Relaxed point defects in HfZr2N4 (Cmcm)

Each is one defect in a periodic cell, named by the atoms that it adds and removes. Nearby atoms may have rearranged, and its site needn't be the most stable one. Unless it was free, the lattice is the bulk crystal's, which may come from another functional.

One interstitial H atom (HHf10N40Zr20), relaxed in r2SCAN with the lattice free:
71
Lattice="7.7942 -5.2271 0.0058 15.5884 0 0 0 -0.0114 10.4502" pbc="T T T"
Zr 4.672 -1.457 0.792
Zr 17.154 -1.457 0.792
Zr 7.799 -1.438 0.764
Zr 10.913 -1.414 0.802
Zr 14.027 -1.438 0.764
N 6.235 -2.898 1.302
N 9.368 -2.885 1.287
N 12.458 -2.885 1.287
N 15.591 -2.898 1.302
N 18.707 -2.907 1.305
N 1.559 -0.25 2.575
N 4.678 -0.25 2.575
N 7.801 -0.251 2.57
N 10.913 -0.267 2.562
N 14.025 -0.251 2.57
Hf 7.794 -4.016 2.705
Hf 10.913 -4.011 2.702
Hf 14.032 -4.016 2.705
Hf 17.143 -4.007 2.726
Hf 20.272 -4.007 2.726
N 6.233 -2.786 3.965
N 9.354 -2.784 3.962
N 12.472 -2.784 3.962
N 15.593 -2.786 3.965
N 18.707 -2.786 3.968
Zr 4.675 -1.305 4.446
Zr 7.794 -1.311 4.438
Zr 14.032 -1.311 4.438
Zr 17.151 -1.305 4.446
Zr 10.913 -1.319 4.451
N 7.795 -5.108 5.093
N 10.913 -5.111 5.098
N 14.031 -5.108 5.093
N 17.15 -5.112 5.096
N 20.265 -5.112 5.096
Zr 6.236 -3.786 5.984
Zr 9.343 -3.795 5.988
Zr 12.483 -3.795 5.988
Zr 15.59 -3.786 5.984
Zr 18.707 -3.789 5.992
N 10.913 -2.357 6.527
N 4.68 -2.33 6.53
N 7.788 -2.329 6.522
N 14.038 -2.329 6.522
N 17.146 -2.33 6.53
N 9.363 -4.966 7.816
N 12.463 -4.966 7.816
N 15.571 -4.972 7.802
N 18.707 -4.979 7.79
N 21.844 -4.972 7.802
Hf 3.119 -1.224 7.937
Hf 6.213 -1.233 7.917
Hf 9.297 -1.168 7.922
Hf 12.529 -1.168 7.922
Hf 15.613 -1.233 7.917
H 10.913 -2.935 8.2
N 10.913 -2.474 9.137
N 4.678 -2.451 9.19
N 7.782 -2.457 9.191
N 14.044 -2.457 9.191
N 17.148 -2.451 9.19
Zr 9.301 -3.982 9.717
Zr 12.525 -3.982 9.717
Zr 6.222 -3.912 9.677
Zr 15.604 -3.912 9.677
Zr 18.707 -3.938 9.653
N 9.36 -0.157 10.268
N 12.466 -0.157 10.268
N 3.119 -0.138 10.331
N 6.238 -0.123 10.336
N 15.589 -0.123 10.336

Al in place of one Zr atom (AlHf14N56Zr27, charge -1), loosely relaxed in r2SCAN:
98
Lattice="0 -10.4323 0 0 0 10.4818 -10.8924 -5.2161 0" pbc="T T T"
N -9.365 -10.46 0.007
N -3.111 -10.431 0.003
N -7.788 -5.21 0.008
Al -10.885 -11.79 0.722
Zr -7.878 -11.817 0.782
Zr -4.704 -11.802 0.775
Zr -9.325 -6.594 0.778
Zr -6.186 -6.592 0.775
Zr -3.016 -6.596 0.786
Zr -1.561 -1.376 0.775
N -6.242 -13.265 1.29
N -9.392 -13.245 1.262
N -7.782 -8.059 1.289
N -4.659 -8.049 1.29
N -1.512 -8.033 1.263
N -3.119 -2.842 1.288
N -0.004 -2.841 1.28
Hf -0.01 -9.149 2.535
N -0.006 -5.531 2.493
N -7.776 -10.675 2.616
N -4.669 -10.666 2.621
N -1.548 -10.656 2.612
Hf -9.362 -9.264 2.594
Hf -6.236 -9.22 2.619
Hf -3.113 -9.217 2.619
N -3.126 -5.456 2.616
N -9.354 -5.44 2.612
N -6.228 -5.449 2.619
Hf -7.797 -4.007 2.622
Hf -4.676 -3.997 2.617
Hf -1.548 -4.039 2.594
N -9.34 -13.261 3.946
N -1.558 -8.042 3.945
N -0.003 -2.846 3.93
N -6.226 -13.259 3.956
N -7.777 -8.041 3.951
N -4.67 -8.045 3.956
N -3.118 -2.825 3.951
Zr -10.891 -11.783 4.389
Zr -9.338 -6.583 4.44
Zr -1.551 -1.364 4.442
Zr -7.782 -11.802 4.459
Zr -4.661 -11.801 4.463
Zr -6.224 -6.583 4.46
Zr -3.111 -6.586 4.462
N -9.346 -10.413 5.181
N -6.225 -10.431 5.236
N -3.109 -10.425 5.227
N -7.784 -5.208 5.219
N -4.668 -5.214 5.243
N -1.548 -5.2 5.182
N 0 -0.021 5.282
Zr -9.346 -14.278 6.029
Zr -7.783 -9.059 6.013
Zr -4.669 -9.062 6.024
Zr -1.549 -9.061 6.03
Zr -6.232 -3.846 6.023
Zr -3.109 -3.84 6.014
Zr -0.005 -3.848 6.011
N -7.784 -12.815 6.533
N -9.333 -7.608 6.526
N -6.225 -7.605 6.53
N -3.107 -7.601 6.533
N -4.665 -2.39 6.531
N -1.556 -2.388 6.526
N -10.889 -12.818 6.559
N -10.888 -10.192 7.849
Hf -9.343 -11.65 7.904
Hf -6.218 -11.645 7.872
Hf -3.096 -11.649 7.878
N -7.783 -10.203 7.853
N -4.663 -10.2 7.862
N -1.555 -10.193 7.871
Hf -10.885 -6.435 7.867
Hf -7.782 -6.438 7.878
Hf -4.661 -6.423 7.873
Hf -1.538 -6.429 7.9
N -9.33 -4.978 7.871
N -6.228 -4.984 7.861
N -3.105 -4.984 7.853
N -7.781 -12.82 9.197
N -9.332 -7.607 9.2
N -6.231 -7.612 9.202
N -3.107 -7.606 9.197
N -4.661 -2.396 9.201
N -1.556 -2.392 9.199
N 0 -7.522 9.283
Zr -9.354 -14.264 9.733
Zr -7.791 -9.088 9.719
Zr -4.667 -9.069 9.712
Zr -1.542 -9.044 9.737
Zr -6.228 -3.852 9.717
Zr -3.104 -3.867 9.718
Zr -0.002 -3.901 9.736
N -6.231 -10.444 10.474
N -1.531 -5.25 10.48
N -4.666 -5.232 10.463
N 0 -0.008 10.473

Al in place of one Zr atom (AlHf14N56Zr27, charge +1), loosely relaxed in r2SCAN:
98
Lattice="0 -10.4323 0 0 0 10.4818 -10.8924 -5.2161 0" pbc="T T T"
N -6.261 -10.484 0
N -4.653 -5.214 0.049
N -10.87 -15.6 0.134
N -1.513 -5.134 0.193
Zr -1.545 -1.315 0.735
N -9.864 -13.007 0.76
Zr -7.834 -11.878 0.792
Zr -4.681 -11.813 0.771
Zr -9.31 -6.651 0.834
Zr -6.169 -6.62 0.791
Zr -3.024 -6.617 0.804
Al 0 -6.194 0.772
N -6.254 -13.262 1.294
N -1.713 -8.155 1.276
N -7.776 -8.081 1.322
N -4.681 -8.088 1.296
N -10.887 -8.036 1.263
N -3.113 -2.825 1.27
Hf -0.047 -9.178 2.313
Hf -1.556 -3.99 2.443
N -10.888 -10.692 2.535
N -7.78 -10.686 2.586
N -4.663 -10.687 2.608
N -1.541 -10.666 2.612
Hf -6.21 -9.235 2.609
N -6.167 -5.501 2.645
N -9.351 -5.418 2.613
Hf -4.643 -4.016 2.597
Hf -3.105 -9.215 2.667
N -3.087 -5.448 2.651
Hf -9.318 -9.246 2.752
Hf -7.715 -4.196 3.052
N -9.345 -13.225 3.809
N -1.546 -8.043 3.942
N -3.109 -2.846 3.944
N -0.008 -2.842 3.944
N -6.2 -13.26 3.999
N -7.782 -8.032 3.981
N -4.676 -8.048 3.963
Zr -0.002 -6.597 4.306
Zr -7.768 -11.762 4.432
Zr -4.671 -11.798 4.438
Zr -1.564 -1.388 4.428
Zr -9.364 -6.568 4.476
Zr -6.203 -6.633 4.5
Zr -3.128 -6.592 4.461
N -9.34 -10.354 5.033
N -7.78 -5.099 5.024
N -6.229 -10.422 5.2
N -3.111 -10.415 5.205
N -4.667 -5.234 5.283
N -1.546 -5.341 5.448
N -0.006 -0.084 5.417
Zr -10.873 -9.076 5.979
Zr -7.781 -9.052 6.02
Zr -4.666 -9.091 6.03
Zr -1.563 -9.106 6.035
Zr -3.14 -3.784 6.017
Zr -9.344 -14.203 6.072
Zr -6.216 -3.837 6.056
N -7.782 -12.816 6.54
N -9.331 -7.616 6.506
N -6.24 -7.606 6.548
N -3.132 -7.621 6.492
N -4.666 -2.38 6.545
N -1.547 -2.4 6.503
N -10.888 -12.864 6.715
Hf -1.602 -6.243 7.428
Hf -0.018 -1.199 7.688
N -9.304 -5.005 7.798
Hf -6.233 -11.667 7.887
N -10.888 -10.199 7.862
N -7.799 -10.217 7.86
N -4.694 -10.203 7.862
N -1.548 -10.188 7.885
Hf -4.672 -6.425 7.85
N -6.238 -5.002 7.857
N -3.152 -4.942 7.86
Hf -3.115 -11.624 7.969
Hf -7.752 -6.492 7.995
Hf -9.332 -11.608 8.154
N -7.742 -12.853 9.231
N -9.321 -7.596 9.201
N -6.214 -7.615 9.217
N -3.104 -7.6 9.201
N -4.663 -2.41 9.21
N -1.553 -2.375 9.174
Zr -9.24 -14.478 9.634
Zr -7.783 -9.123 9.749
Zr -4.66 -9.057 9.702
Zr -10.883 -8.994 9.671
Zr -1.545 -8.97 9.708
Zr -6.186 -3.858 9.74
Zr -3.086 -3.866 9.746
N -10.599 -12.82 9.825
N -9.361 -10.458 10.342
N -3.103 -10.473 10.362
N -7.756 -5.328 10.363

C in place of one N atom (CHf14N55Zr28, charge -1), relaxed in r2SCAN:
98
Lattice="0 -10.4323 0 0 0 10.4818 -10.8924 -5.2161 0" pbc="T T T"
N -4.672 -5.22 0
Zr -10.89 -11.807 0.771
Zr -7.773 -11.812 0.771
Zr -4.661 -11.805 0.776
Zr -9.329 -6.587 0.783
Zr -6.223 -6.588 0.776
Zr -3.11 -6.595 0.768
Zr -1.553 -1.375 0.782
N -9.327 -13.253 1.284
N -6.229 -13.271 1.287
N -7.754 -8.078 1.291
N -4.664 -8.054 1.286
N -1.569 -8.039 1.285
N -3.14 -2.859 1.29
N 0.001 -2.854 1.294
Hf -0.005 -9.254 2.549
N -7.781 -10.67 2.617
N -4.671 -10.669 2.616
N -1.577 -10.674 2.625
Hf -9.341 -9.218 2.621
Hf -6.232 -9.216 2.617
Hf -3.118 -9.212 2.626
N -9.319 -5.46 2.627
N -6.226 -5.454 2.619
N -3.114 -5.453 2.618
N -0.001 -5.454 2.618
Hf -7.784 -3.999 2.625
Hf -4.671 -4.003 2.614
Hf -1.561 -4.003 2.619
N -9.328 -13.259 3.944
N -1.567 -8.042 3.944
N -6.223 -13.26 3.952
N -7.782 -8.046 3.954
N -4.672 -8.043 3.951
N -3.111 -2.83 3.953
N -0.001 -2.829 3.96
Zr -10.89 -11.809 4.444
Zr -7.778 -11.798 4.455
Zr -4.664 -11.801 4.454
Zr -9.333 -6.586 4.465
Zr -6.222 -6.585 4.457
Zr -3.107 -6.58 4.456
Zr -1.553 -1.37 4.464
N -9.337 -10.43 5.235
N -6.22 -10.43 5.232
N -3.114 -10.427 5.227
N 0.001 -10.427 5.225
N -7.777 -5.211 5.23
N -4.67 -5.215 5.235
N -1.554 -5.215 5.239
Zr -9.339 -14.276 6.007
Zr -7.784 -9.065 6.021
Zr -4.669 -9.063 6.016
Zr -1.556 -9.061 6.006
Zr -6.225 -3.847 6.019
Zr -3.114 -3.846 6.022
Zr -0.001 -3.832 6.036
N -10.89 -12.819 6.517
N -7.78 -12.819 6.523
N -9.322 -7.603 6.533
N -6.219 -7.604 6.525
N -3.108 -7.603 6.522
N -4.669 -2.387 6.525
N -1.565 -2.387 6.533
N -1.572 -10.191 7.843
N -9.314 -4.977 7.844
Hf -6.22 -11.65 7.865
Hf -3.108 -11.653 7.862
Hf -9.33 -11.648 7.859
N -10.889 -10.198 7.857
N -7.775 -10.199 7.855
N -4.666 -10.198 7.852
Hf -10.887 -6.394 7.947
Hf -7.774 -6.44 7.862
Hf -4.66 -6.437 7.861
Hf -1.551 -6.433 7.858
N -6.219 -4.984 7.856
N -3.11 -4.982 7.857
N -10.889 -12.8 9.183
N -7.749 -12.797 9.187
N -9.319 -7.621 9.193
N -6.223 -7.602 9.191
N -3.135 -7.577 9.185
N -4.66 -2.386 9.19
N -1.563 -2.405 9.195
Zr -9.337 -14.281 9.69
Zr -7.778 -9.064 9.708
Zr -4.666 -9.069 9.697
Zr -1.559 -9.068 9.688
Zr -6.227 -3.851 9.697
Zr 0.001 -3.852 9.708
Zr -3.116 -3.846 9.707
N -9.336 -10.44 10.474
N -6.217 -10.439 10.472
N -3.121 -10.442 10.465
C -10.891 -5.227 10.464
N -7.768 -5.222 10.473
N -1.553 -5.22 10.479

C in place of one N atom (CHf14N55Zr28, charge +1), loosely relaxed in r2SCAN:
98
Lattice="0 -10.4323 0 0 0 10.4818 -10.8924 -5.2161 0" pbc="T T T"
N -10.887 -15.526 0.068
N -9.351 -10.334 0.115
N -3.093 -10.293 0.103
N -7.79 -5.067 0.118
N -1.53 -5.115 0.126
N -6.218 -10.278 0.183
N -4.662 -5.07 0.178
Zr -7.781 -11.728 0.757
Zr -4.666 -11.723 0.765
Zr -9.345 -6.502 0.764
Zr -6.215 -6.505 0.763
Zr -3.098 -6.522 0.761
Zr -1.538 -1.288 0.764
Zr -10.885 -11.651 0.951
N -9.375 -13.192 1.225
N -6.225 -13.194 1.24
N -4.665 -7.979 1.243
N -1.511 -7.979 1.224
N -10.89 -7.978 1.281
N -7.791 -7.982 1.258
N -3.102 -2.764 1.26
Hf -9.307 -9.159 2.537
Hf -6.224 -9.243 2.469
Hf -3.116 -9.23 2.502
Hf -7.774 -4.014 2.478
Hf -4.669 -4.031 2.475
Hf -1.587 -3.946 2.536
Hf -10.89 -14.423 2.559
N -4.645 -10.668 2.638
N -1.554 -10.655 2.642
N -6.242 -5.453 2.636
N -9.33 -5.44 2.644
N -10.885 -10.659 2.731
N -7.796 -10.668 2.654
N -3.088 -5.452 2.654
N -6.218 -13.311 3.902
N -10.88 -8.1 3.935
N -7.789 -8.105 3.914
N -4.651 -8.095 3.908
N -3.086 -2.885 3.912
N -9.374 -13.294 3.975
N -1.499 -8.075 3.971
Zr -4.657 -11.881 4.439
Zr -6.22 -6.664 4.439
Zr -7.766 -11.882 4.462
Zr -10.885 -11.82 4.51
Zr -3.109 -6.662 4.463
Zr -9.338 -6.639 4.462
Zr -1.54 -1.424 4.459
N -10.883 -5.316 5.328
N -6.209 -10.563 5.376
N -3.102 -10.555 5.364
N -7.762 -5.351 5.388
N -4.66 -5.342 5.361
N -9.327 -10.59 5.471
N -1.547 -5.37 5.456
Zr -9.303 -14.373 6.032
Zr -1.591 -9.162 6.038
Zr -7.767 -9.121 6.008
Zr -4.67 -9.128 6.004
Zr -6.217 -3.913 6.009
Zr -3.12 -3.908 6.006
Zr -10.89 -9.104 6.057
N -7.722 -12.868 6.487
N -9.32 -7.66 6.502
N -6.21 -7.654 6.481
N -3.125 -7.657 6.493
N -4.642 -2.436 6.48
N -1.542 -2.439 6.504
C -10.858 -13.033 7.043
Hf -9.257 -11.569 7.71
Hf -6.182 -11.625 7.702
Hf -7.772 -6.444 7.742
Hf -4.693 -6.414 7.727
Hf -1.621 -6.356 7.709
Hf -3.104 -11.665 7.758
Hf -10.888 -6.441 7.802
N -10.886 -10.158 7.908
N -4.641 -10.189 7.882
N -1.559 -10.24 7.89
N -7.694 -10.141 7.89
N -9.313 -5.026 7.891
N -6.227 -4.973 7.885
N -3.174 -4.926 7.89
N -0.013 -7.719 8.541
N -7.774 -12.749 9.161
N -9.332 -7.557 9.174
N -6.225 -7.533 9.161
N -3.114 -7.527 9.167
N -4.652 -2.321 9.16
N -1.551 -2.343 9.178
Zr -9.296 -14.235 9.639
Zr -1.586 -9.018 9.648
Zr -10.886 -9.015 9.701
Zr -7.778 -8.973 9.7
Zr -4.673 -8.973 9.68
Zr -3.102 -3.767 9.706
Zr -6.205 -3.745 9.678

C in place of one N atom (CHf14N55Zr28, charge +3, atomic moments summing to 1.3 μB), loosely relaxed in r2SCAN:
98
Lattice="0 -10.4323 0 0 0 10.4818 -10.8924 -5.2161 0" pbc="T T T"
N -9.356 -10.338 0.095
N -3.108 -10.289 0.116
N -0.004 -10.303 0.098
N -7.801 -5.071 0.105
N -1.547 -5.102 0.13
N -6.23 -10.294 0.183
N -4.677 -5.084 0.163
Zr -7.79 -11.738 0.761
Zr -4.681 -11.74 0.775
Zr -9.354 -6.508 0.767
Zr -6.22 -6.515 0.774
Zr -3.118 -6.525 0.757
Zr -1.546 -1.296 0.765
Zr -0.004 -6.461 0.888
N -9.387 -13.196 1.223
N -1.526 -7.979 1.214
N -6.233 -13.203 1.253
N -7.802 -7.989 1.257
N -4.682 -7.984 1.252
N -3.111 -2.772 1.255
N -0.007 -2.757 1.255
Hf -6.225 -9.252 2.487
Hf -9.305 -9.164 2.497
Hf -3.121 -9.236 2.49
Hf -0.006 -9.224 2.523
Hf -7.786 -4.005 2.497
Hf -4.683 -4.036 2.503
Hf -1.605 -3.965 2.477
N -4.646 -10.671 2.64
N -1.562 -10.666 2.644
N -6.255 -5.451 2.64
N -9.334 -5.447 2.646
N -10.889 -10.653 2.667
N -7.815 -10.666 2.659
N -3.086 -5.456 2.657
N -6.219 -13.308 3.914
N -10.876 -8.121 3.93
N -7.785 -8.105 3.92
N -4.648 -8.098 3.919
N -3.085 -2.892 3.915
N -9.379 -13.293 3.973
N -1.484 -8.078 3.968
Zr -4.671 -11.869 4.432
Zr -10.881 -11.792 4.375
Zr -9.336 -6.663 4.439
Zr -6.196 -6.654 4.428
Zr -1.536 -1.463 4.429
Zr -7.767 -11.89 4.471
Zr -3.108 -6.684 4.463
N -4.665 -5.328 5.33
N -6.199 -10.556 5.352
N -3.09 -10.554 5.374
N -10.881 -5.319 5.35
N -7.774 -5.34 5.385
N -9.336 -10.638 5.519
N -1.532 -5.429 5.515
Zr -9.263 -14.417 6.002
Zr -1.618 -9.217 5.999
Zr -7.755 -9.095 5.979
Zr -4.681 -9.126 6.019
Zr -6.201 -3.914 6.018
Zr -3.123 -3.882 5.971
Zr -10.888 -9.115 6.058
N -7.744 -12.877 6.491
N -9.318 -7.674 6.496
N -6.208 -7.654 6.494
N -3.094 -7.67 6.491
N -1.542 -2.451 6.493
N -4.645 -2.439 6.487
C -10.817 -13.174 7.312
Hf -6.145 -11.642 7.737
Hf -9.177 -11.479 7.695
Hf -1.696 -6.275 7.666
Hf -3.089 -11.669 7.758
Hf -10.886 -6.445 7.782
Hf -7.785 -6.449 7.76
Hf -4.732 -6.43 7.776
N -10.888 -10.192 7.9
N -4.639 -10.197 7.886
N -1.556 -10.236 7.887
N -7.679 -10.134 7.884
N -9.322 -5.024 7.888
N -6.232 -4.981 7.887
N -3.182 -4.926 7.881
N -0.043 -7.706 8.622
N -7.778 -12.759 9.169
N -9.338 -7.558 9.166
N -6.239 -7.532 9.168
N -3.146 -7.543 9.172
N -4.664 -2.32 9.162
N -1.563 -2.343 9.167
Zr -9.27 -14.267 9.665
Zr -7.796 -8.971 9.722
Zr -4.711 -8.989 9.691
Zr -1.643 -9.047 9.676
Zr -6.202 -3.759 9.686
Zr -3.113 -3.761 9.719
Zr -0.004 -3.792 9.695

C in place of one N atom (CHf14N55Zr28, atomic moments summing to 0.6 μB), loosely relaxed in r2SCAN:
98
Lattice="0 -10.4323 0 0 0 10.4818 -10.8924 -5.2161 0" pbc="T T T"
N -6.22 -10.429 0.023
N -4.667 -5.217 0.013
Zr -10.886 -11.817 0.77
Zr -7.777 -11.81 0.776
Zr -4.664 -11.808 0.774
Zr -9.331 -6.591 0.773
Zr -6.218 -6.589 0.772
Zr -3.107 -6.596 0.776
Zr -1.551 -1.372 0.772
N -9.341 -13.272 1.281
N -6.224 -13.271 1.28
N -7.785 -8.056 1.285
N -4.669 -8.055 1.28
N -1.549 -8.056 1.281
N -3.108 -2.838 1.284
N 0 -2.837 1.289
N -7.79 -10.677 2.617
N -4.664 -10.678 2.613
N -1.558 -10.673 2.614
Hf -9.334 -9.213 2.629
Hf -6.231 -9.238 2.601
Hf -3.12 -9.229 2.617
Hf -0.006 -9.224 2.632
N -9.339 -5.457 2.613
N -6.23 -5.462 2.611
N -3.106 -5.462 2.617
N 0 -5.471 2.614
Hf -7.785 -4.015 2.612
Hf -4.673 -4.021 2.607
Hf -1.569 -4.001 2.616
N -6.226 -13.275 3.94
N -7.783 -8.063 3.94
N -4.664 -8.062 3.941
N -3.108 -2.844 3.939
N 0.001 -2.842 3.944
N -9.343 -13.265 3.96
N -1.548 -8.048 3.96
Zr -10.887 -11.785 4.436
Zr -4.662 -11.819 4.448
Zr -6.219 -6.602 4.446
Zr -7.772 -11.817 4.463
Zr -9.336 -6.585 4.458
Zr -3.109 -6.598 4.463
Zr -1.545 -1.374 4.456
N -9.338 -10.439 5.24
N -6.225 -10.446 5.233
N -3.121 -10.448 5.22
N -10.89 -5.224 5.213
N -7.764 -5.233 5.218
N -4.662 -5.223 5.22
N -1.551 -5.226 5.243
Zr -9.304 -14.302 6.023
Zr -10.891 -9.064 6.022
Zr -7.779 -9.072 6.008
Zr -4.676 -9.074 6.01
Zr -1.583 -9.089 6.022
Zr -6.215 -3.858 6.012
Zr -3.109 -3.853 6.01
N -7.741 -12.822 6.523
N -9.331 -7.607 6.524
N -6.225 -7.605 6.517
N -3.141 -7.607 6.525
N -4.656 -2.391 6.517
N -1.551 -2.39 6.524
C -10.888 -12.815 6.642
Hf -6.213 -11.655 7.834
Hf -4.663 -6.443 7.844
Hf -3.108 -11.662 7.857
Hf -9.318 -11.615 7.892
N -10.891 -10.162 7.867
N -7.742 -10.181 7.856
N -4.657 -10.206 7.853
N -1.552 -10.218 7.855
Hf -7.768 -6.45 7.856
Hf -10.883 -6.447 7.871
Hf -1.562 -6.403 7.883
N -9.328 -5.002 7.855
N -6.224 -4.991 7.851
N -3.14 -4.965 7.853
N -10.888 -12.823 9.146
N -7.771 -12.824 9.191
N -9.329 -7.611 9.193
N -6.219 -7.605 9.186
N -3.111 -7.609 9.193
N -4.662 -2.389 9.186
N -1.553 -2.394 9.193
Zr -9.325 -14.299 9.681
Zr -7.775 -9.069 9.702
Zr -4.671 -9.072 9.694
Zr -1.562 -9.081 9.679
Zr -6.219 -3.851 9.691
Zr -3.113 -3.852 9.702
Zr 0 -3.856 9.708
N -9.335 -10.455 10.45
N -3.107 -10.437 10.469
N -10.89 -5.231 10.457
N -7.78 -5.219 10.474
N -1.554 -5.233 10.466

C in place of one N atom (CHf14N55Zr28, charge +2, atomic moments summing to 0.6 μB), loosely relaxed in r2SCAN:
98
Lattice="0 -10.4323 0 0 0 10.4818 -10.8924 -5.2161 0" pbc="T T T"
N -10.889 -15.512 0.091
N -9.346 -10.318 0.134
N -3.099 -10.285 0.11
N -7.796 -5.062 0.112
N -1.536 -5.11 0.12
N -6.222 -10.28 0.187
N -4.664 -5.069 0.177
Zr -7.776 -11.733 0.767
Zr -4.667 -11.725 0.768
Zr -9.346 -6.488 0.758
Zr -6.214 -6.506 0.767
Zr -3.101 -6.52 0.76
Zr -1.533 -1.295 0.766
Zr -10.885 -11.664 0.912
N -9.376 -13.189 1.219
N -6.223 -13.195 1.246
N -4.671 -7.978 1.245
N -1.516 -7.976 1.222
N -10.891 -7.971 1.262
N -7.791 -7.979 1.253
N -3.102 -2.764 1.256
Hf -10.889 -14.432 2.533
Hf -9.305 -9.157 2.488
Hf -6.22 -9.243 2.48
Hf -3.118 -9.227 2.495
Hf -7.78 -4.007 2.49
Hf -4.675 -4.025 2.48
Hf -1.599 -3.95 2.511
N -4.644 -10.665 2.639
N -1.557 -10.657 2.645
N -9.331 -5.444 2.644
N -6.245 -5.449 2.637
N -7.806 -10.664 2.659
N -10.885 -10.65 2.69
N -3.087 -5.448 2.655
N -6.216 -13.306 3.905
N -10.881 -8.105 3.93
N -7.79 -8.101 3.916
N -4.651 -8.09 3.913
N -3.084 -2.879 3.913
N -9.376 -13.293 3.97
N -1.491 -8.075 3.969
Zr -4.661 -11.875 4.438
Zr -10.891 -11.797 4.416
Zr -9.338 -6.662 4.448
Zr -6.209 -6.65 4.432
Zr -1.536 -1.445 4.446
Zr -7.762 -11.887 4.468
Zr -3.104 -6.669 4.466
N -6.207 -10.55 5.354
N -3.094 -10.542 5.379
N -10.879 -5.307 5.355
N -7.765 -5.334 5.381
N -4.662 -5.341 5.356
N -9.343 -10.639 5.524
N -1.542 -5.386 5.459
Zr -9.278 -14.393 6.016
Zr -1.601 -9.187 6.017
Zr -7.758 -9.099 5.984
Zr -4.674 -9.126 6.013
Zr -6.206 -3.915 6.01
Zr -3.116 -3.902 5.998
Zr -0.002 -3.903 6.068
N -7.719 -12.868 6.483
N -9.32 -7.668 6.493
N -6.217 -7.654 6.487
N -3.111 -7.657 6.497
N -4.645 -2.429 6.484
N -1.542 -2.444 6.497
C -10.824 -13.101 7.22
Hf -6.16 -11.639 7.719
Hf -9.199 -11.503 7.669
Hf -4.719 -6.414 7.741
Hf -1.684 -6.361 7.729
Hf -3.092 -11.661 7.753
Hf -7.783 -6.453 7.758
Hf -10.883 -6.442 7.782
N -10.885 -10.186 7.907
N -4.64 -10.189 7.883
N -1.551 -10.23 7.888
N -7.686 -10.137 7.885
N -9.316 -5.032 7.891
N -6.234 -4.974 7.887
N -3.181 -4.922 7.886
N -0.068 -7.704 8.591
N -7.765 -12.754 9.164
N -9.331 -7.559 9.168
N -6.229 -7.526 9.16
N -3.131 -7.521 9.171
N -4.654 -2.316 9.159
N -1.549 -2.338 9.17
Zr -9.266 -14.234 9.625
Zr -10.885 -9.011 9.697
Zr -7.778 -8.97 9.718
Zr -4.68 -8.976 9.682
Zr -1.595 -9.037 9.676
Zr -6.19 -3.754 9.683
Zr -3.099 -3.761 9.703

One N vacancy (Hf14N55Zr28, net moment 0.3 μB), relaxed in r2SCAN:
97
Lattice="0 -10.4323 0 0 0 10.4818 -10.8924 5.2161 0" pbc="T T T"
N -7.78 -5.197 0.008
N -4.661 -5.203 0.027
N -1.541 -5.22 0.025
N -9.351 -0.004 0.025
N -6.232 0.013 0.027
N -3.112 0.019 0.008
Zr 0 -6.685 0.574
Zr -6.223 -6.574 0.779
Zr -3.106 -6.574 0.788
Zr -7.786 -1.358 0.788
Zr -4.669 -1.358 0.779
Zr -1.541 -1.35 0.772
Zr -9.351 3.866 0.772
N -4.668 -8.049 1.291
N -1.53 -8.041 1.284
N -9.362 -2.825 1.284
N -6.225 -2.833 1.291
N -3.1 -2.829 1.302
N 0 -2.842 1.295
N -7.792 2.387 1.302
Hf 0 -9.171 2.62
N -9.345 -5.456 2.62
N -6.236 -5.467 2.62
N -3.064 -5.442 2.62
Hf -7.795 -3.998 2.62
Hf -4.714 -3.99 2.62
Hf -1.674 -3.865 2.62
N -4.656 -0.251 2.62
N -7.828 -0.226 2.62
N -1.547 -0.24 2.62
Hf -6.179 1.226 2.62
Hf -3.098 1.218 2.62
Hf -9.218 1.351 2.62
N -3.1 -2.829 3.939
N 0 -2.842 3.946
N -7.792 2.387 3.939
N -4.668 -8.049 3.95
N -1.53 -8.041 3.957
N -9.362 -2.825 3.957
N -6.225 -2.833 3.95
Zr -6.223 -6.574 4.462
Zr -3.106 -6.574 4.453
Zr -7.786 -1.358 4.453
Zr -4.669 -1.358 4.462
Zr -1.541 -1.35 4.469
Zr -9.351 3.866 4.469
Zr 0 -6.685 4.667
N -7.78 -5.197 5.233
N -4.661 -5.203 5.213
N -1.541 -5.22 5.216
N -9.351 -0.004 5.216
N -6.232 0.013 5.213
N -3.112 0.019 5.233
N 0 -0.004 5.271
Zr -1.587 -9.111 6.038
Zr -9.306 -3.895 6.038
Zr -6.215 -3.844 6.017
Zr -3.107 -3.848 6.016
Zr 0 -3.847 6.004
Zr -7.785 1.368 6.016
Zr -4.678 1.372 6.017
N -3.117 -7.587 6.523
N 0 -7.578 6.535
N -7.776 -2.371 6.523
N -4.656 -2.372 6.522
N -1.557 -2.38 6.526
N -9.335 2.836 6.526
N -6.236 2.844 6.522
Hf -7.768 -6.456 7.861
Hf -4.667 -6.445 7.861
Hf -1.574 -6.428 7.861
N -9.336 -4.971 7.861
N -6.219 -4.963 7.861
N -3.111 -4.957 7.861
N 0 -4.959 7.861
Hf -9.319 -1.212 7.861
Hf -6.225 -1.229 7.861
Hf -3.125 -1.24 7.861
Hf 0 -1.247 7.861
N -1.557 0.245 7.861
N -7.781 0.259 7.861
N -4.673 0.253 7.861
N -3.117 -7.587 9.199
N 0 -7.578 9.188
N -7.776 -2.371 9.199
N -4.656 -2.372 9.2
N -1.557 -2.38 9.197
N -9.335 2.836 9.197
N -6.236 2.844 9.2
Zr -1.587 -9.111 9.685
Zr -9.306 -3.895 9.685
Zr -6.215 -3.844 9.706
Zr -3.107 -3.848 9.707
Zr 0 -3.847 9.718
Zr -7.785 1.368 9.707
Zr -4.678 1.372 9.706
N 0 -0.004 10.452
